Relaxed structures: P4/mmm BaNb7O9(001) on P-3m1 Ta2C(01-11)

3 cells of BaNb7O9(001) on 3 of Ta2C(01-11), with [110] along [1-213]; the film is strained by +2.4% and −3.1% in the plane and +0.4% along its normal. The learned potential PET-MAD placed the film on the substrate, for up to three pairs of terminations. DFT then relaxed up to 6 Å on each side of the interface, with the rest of the substrate held and the rest of the film rigid, and the same atoms of each slab alone.

The interface (3 Ba, 15 C, 21 Nb, 27 O and 30 Ta atoms), relaxed in r2SCAN+rVV10:
96
Lattice="-1.5513 5.6192 0 -9.3079 0 0 0 0 35.84" pbc="T T F"
C -9.307 5.227 6.821
C -6.204 5.227 6.821
C -3.102 5.227 6.821
Ta -9.306 1.061 6.863
Ta -6.203 1.061 6.863
Ta -3.1 1.061 6.863
Ta -7.757 3.74 7.122
Ta -4.654 3.74 7.122
Ta -1.552 3.74 7.122
Ta -9.308 5.383 9.124
Ta -6.205 5.383 9.124
Ta -3.103 5.383 9.124
C -7.757 3.861 9.242
C -4.654 3.861 9.242
C -1.551 3.861 9.242
Ta -9.309 2.329 9.42
Ta -6.207 2.329 9.42
Ta -3.104 2.329 9.42
Ta -7.757 4.098 11.425
Ta -4.654 4.098 11.425
Ta -1.551 4.098 11.425
C -9.308 2.57 11.613
C -6.205 2.57 11.613
C -3.103 2.57 11.613
Ta -7.757 1.042 11.801
Ta -4.654 1.042 11.801
Ta -1.551 1.042 11.801
Ta -9.303 2.793 13.79
Ta -6.231 2.826 13.779
Ta -3.1 2.817 13.783
C -4.659 1.277 13.938
C -7.775 1.272 13.987
C -1.55 1.272 13.983
Ta -7.782 5.371 14.102
Ta -1.567 5.333 14.178
Ta -4.661 5.382 14.175
Ta -4.765 1.607 16.044
Ta -1.529 1.404 16.129
Ta -7.797 1.435 16.169
C -6.222 0.026 16.316
C -3.056 0.001 16.415
Ta -6.179 4.232 16.416
C -1.55 5.502 16.387
Ta -9.219 4.077 16.511
Ta -3.071 3.95 16.625
Nb -3.619 1.081 18.454
Nb -1.507 5.218 18.644
O -1.631 0.745 18.731
O -8.116 1.284 18.704
Nb -7.214 3.072 18.709
O -2.792 3.449 18.651
O -9.057 4.066 18.658
O -6.124 4.893 18.693
O -5.365 2.099 18.783
Nb -1.832 0.45 20.744
Nb -2.547 3.285 20.681
Nb -9.033 4.128 20.74
O -6.43 0.357 20.822
Nb -8.226 1.329 20.787
Nb -5.348 2.22 20.779
O -0.748 2.286 20.803
O -4.372 4.141 20.83
Nb -6.195 4.995 20.768
Nb -7.205 3.199 22.841
Nb -1.538 5.057 22.835
O -1.766 0.422 22.884
O -8.242 1.316 22.892
Nb -3.583 1.333 22.851
O -5.403 2.247 22.91
O -2.573 3.208 22.862
O -9.022 4.134 22.877
O -6.174 5.066 22.892
O -6.441 0.389 24.935
O -0.753 2.262 24.935
O -4.372 4.135 24.935
Nb -1.781 0.387 25.013
Nb -8.245 1.335 25.017
Nb -5.4 2.26 25.013
Nb -2.557 3.208 25.017
Nb -9.02 4.133 25.013
Nb -6.177 5.081 25.017
Nb -3.596 1.329 27.018
Nb -7.216 3.202 27.018
Nb -1.528 5.075 27.018
O -1.783 0.395 27.126
O -8.249 1.327 27.122
O -5.403 2.268 27.126
O -2.561 3.2 27.122
O -9.023 4.141 27.126
O -6.181 5.073 27.122
Ba -6.437 0.395 28.97
Ba -0.749 2.268 28.97
Ba -4.369 4.141 28.97
O -3.603 1.319 29.072
O -7.223 3.192 29.072
O -1.534 5.066 29.072

The strained slab of P4/mmm BaNb7O9(001) alone (3 Ba, 21 Nb and 27 O atoms), relaxed in r2SCAN+rVV10:
51
Lattice="-1.5513 5.6192 0 -9.3079 0 0 0 0 24" pbc="T T F"
O -1.764 0.479 6.83
O -8.228 1.414 6.847
O -5.384 2.351 6.83
O -2.539 3.286 6.847
O -9.003 4.225 6.83
O -6.161 5.161 6.847
Nb -3.573 1.416 6.939
Nb -7.193 3.289 6.939
Nb -1.504 5.162 6.939
Nb -1.765 0.478 8.88
Nb -8.226 1.416 8.859
Nb -5.385 2.351 8.88
Nb -2.538 3.288 8.86
Nb -9.005 4.225 8.88
Nb -6.157 5.163 8.859
O -6.418 0.478 9.006
O -0.729 2.351 9.006
O -4.349 4.224 9.007
O -1.763 0.479 11.031
O -8.229 1.414 11.037
Nb -3.575 1.413 11.043
O -5.383 2.353 11.031
Nb -7.194 3.286 11.044
O -2.541 3.287 11.037
O -9.003 4.226 11.031
O -6.161 5.16 11.037
Nb -1.506 5.159 11.044
O -6.423 0.475 13.078
O -0.735 2.348 13.078
O -4.355 4.221 13.078
Nb -1.763 0.473 13.157
Nb -8.228 1.421 13.161
Nb -5.383 2.346 13.157
Nb -2.54 3.294 13.161
Nb -9.002 4.22 13.157
Nb -6.159 5.167 13.161
Nb -3.579 1.415 15.161
Nb -7.198 3.288 15.161
Nb -1.51 5.162 15.161
O -1.766 0.481 15.27
O -8.232 1.414 15.266
O -5.385 2.354 15.27
O -2.543 3.287 15.266
O -9.005 4.227 15.27
O -6.163 5.16 15.266
Ba -6.42 0.481 17.113
Ba -0.731 2.354 17.113
Ba -4.351 4.227 17.113
O -3.585 1.406 17.216
O -7.205 3.279 17.216
O -1.517 5.152 17.216

The interface (3 Ba, 15 C, 21 Nb, 27 O and 30 Ta atoms), relaxed in r2SCAN+rVV10:
96
Lattice="-1.5513 5.6192 0 -9.3079 0 0 0 0 35.84" pbc="T T F"
C -9.307 5.227 6.526
C -6.204 5.227 6.526
C -3.102 5.227 6.526
Ta -9.306 1.061 6.569
Ta -6.203 1.061 6.569
Ta -3.1 1.061 6.569
Ta -7.757 3.74 6.828
Ta -4.654 3.74 6.828
Ta -1.552 3.74 6.828
Ta -9.308 5.383 8.829
Ta -6.205 5.383 8.829
Ta -3.103 5.383 8.829
C -7.757 3.861 8.947
C -4.654 3.861 8.947
C -1.551 3.861 8.947
Ta -9.309 2.329 9.126
Ta -6.207 2.329 9.126
Ta -3.104 2.329 9.126
Ta -7.757 4.098 11.131
Ta -4.654 4.098 11.131
Ta -1.551 4.098 11.131
C -9.308 2.57 11.319
C -6.205 2.57 11.319
C -3.103 2.57 11.319
Ta -7.757 1.042 11.506
Ta -4.654 1.042 11.506
Ta -1.551 1.042 11.506
Ta -9.33 2.841 13.503
Ta -6.199 2.821 13.487
Ta -3.101 2.804 13.452
C -7.747 1.271 13.658
C -4.68 1.253 13.655
C -1.567 1.272 13.69
Ta -4.694 5.353 13.848
Ta -7.779 5.311 13.896
Ta -1.536 5.378 13.854
Ta -4.653 1.454 15.743
Ta -7.772 1.554 15.744
Ta -1.604 1.506 15.85
Ta -3.114 4.119 15.887
C -0.035 0.076 16.124
C -4.683 5.593 16.127
C -6.198 0.023 16.169
Ta -6.155 4 16.535
Ta -9.355 4.302 16.603
O -5.947 3.647 18.448
O -9.491 4.575 18.549
Ba -3.073 4.051 18.917
Ba -5.103 0.52 19
O -2.19 1.255 18.956
Ba -8.855 1.981 19.02
O -6.937 1.253 20.808
O -4.087 2.237 20.837
O -7.713 4.064 20.823
O -0.482 0.255 20.866
Nb -2.278 1.248 20.926
O -1.244 3.106 20.864
Nb -5.903 3.201 20.933
Nb -9.526 4.927 20.936
O -4.884 5.026 20.854
Nb -6.942 1.249 22.897
Nb -4.113 2.201 22.946
Nb -7.715 4.062 22.927
Nb -4.885 4.983 22.949
O -5.133 0.321 22.977
Nb -0.461 0.306 22.954
O -8.746 2.185 22.978
Nb -1.245 3.13 22.952
O -3.064 4.061 22.992
O -6.94 1.253 25.05
Nb -2.286 1.254 25.022
Nb -5.906 3.127 25.022
O -1.252 3.126 25.05
Nb -9.525 5 25.022
O -4.872 4.999 25.05
O -0.48 0.313 25.059
O -4.1 2.186 25.059
O -7.72 4.059 25.059
O -5.131 0.317 27.081
O -8.751 2.19 27.081
O -3.062 4.063 27.081
Nb -0.471 0.315 27.236
Nb -4.09 2.188 27.236
Nb -7.71 4.061 27.236
Nb -6.947 1.244 27.259
Nb -1.259 3.117 27.259
Nb -4.879 4.99 27.259
Nb -2.283 1.261 29.152
Nb -5.903 3.135 29.152
Nb -9.522 5.008 29.152
O -0.477 0.314 29.296
O -6.943 1.252 29.268
O -4.097 2.187 29.296
O -1.254 3.125 29.268
O -7.717 4.06 29.296
O -4.874 4.998 29.268

The strained slab of P4/mmm BaNb7O9(001) alone (3 Ba, 21 Nb and 27 O atoms), relaxed in r2SCAN+rVV10:
51
Lattice="-1.5513 5.6192 0 -9.3079 0 0 0 0 24" pbc="T T F"
O -2.352 1.241 6.766
O -5.972 3.114 6.766
O -9.592 4.987 6.766
Ba -5.195 0.307 6.9
Ba -8.815 2.18 6.9
Ba -3.127 4.053 6.9
O -7.006 1.243 8.742
O -1.317 3.116 8.742
O -4.937 4.989 8.742
O -0.541 0.306 8.751
Nb -2.351 1.242 8.818
O -4.161 2.179 8.751
Nb -5.971 3.115 8.818
O -7.781 4.053 8.751
Nb -9.591 4.988 8.818
O -5.196 0.306 10.905
Nb -0.539 0.305 10.864
Nb -7.006 1.241 10.855
O -8.816 2.179 10.905
Nb -4.159 2.178 10.864
Nb -1.318 3.114 10.855
Nb -7.779 4.051 10.864
O -3.128 4.052 10.905
Nb -4.938 4.987 10.855
Nb -2.35 1.245 12.944
Nb -5.97 3.118 12.944
Nb -9.59 4.991 12.944
O -0.545 0.304 12.982
O -7.004 1.244 12.972
O -4.164 2.177 12.982
O -1.316 3.117 12.972
O -7.784 4.05 12.982
O -4.936 4.99 12.972
O -5.195 0.308 15.003
O -8.815 2.181 15.003
O -3.127 4.054 15.003
Nb -0.535 0.306 15.159
Nb -7.011 1.235 15.181
Nb -4.155 2.179 15.159
Nb -1.323 3.108 15.181
Nb -7.774 4.052 15.159
Nb -4.943 4.981 15.181
Nb -2.347 1.252 17.074
Nb -5.967 3.126 17.074
Nb -9.586 4.999 17.074
O -0.541 0.305 17.218
O -7.007 1.243 17.19
O -4.161 2.178 17.218
O -1.319 3.116 17.19
O -7.781 4.051 17.218
O -4.938 4.989 17.19
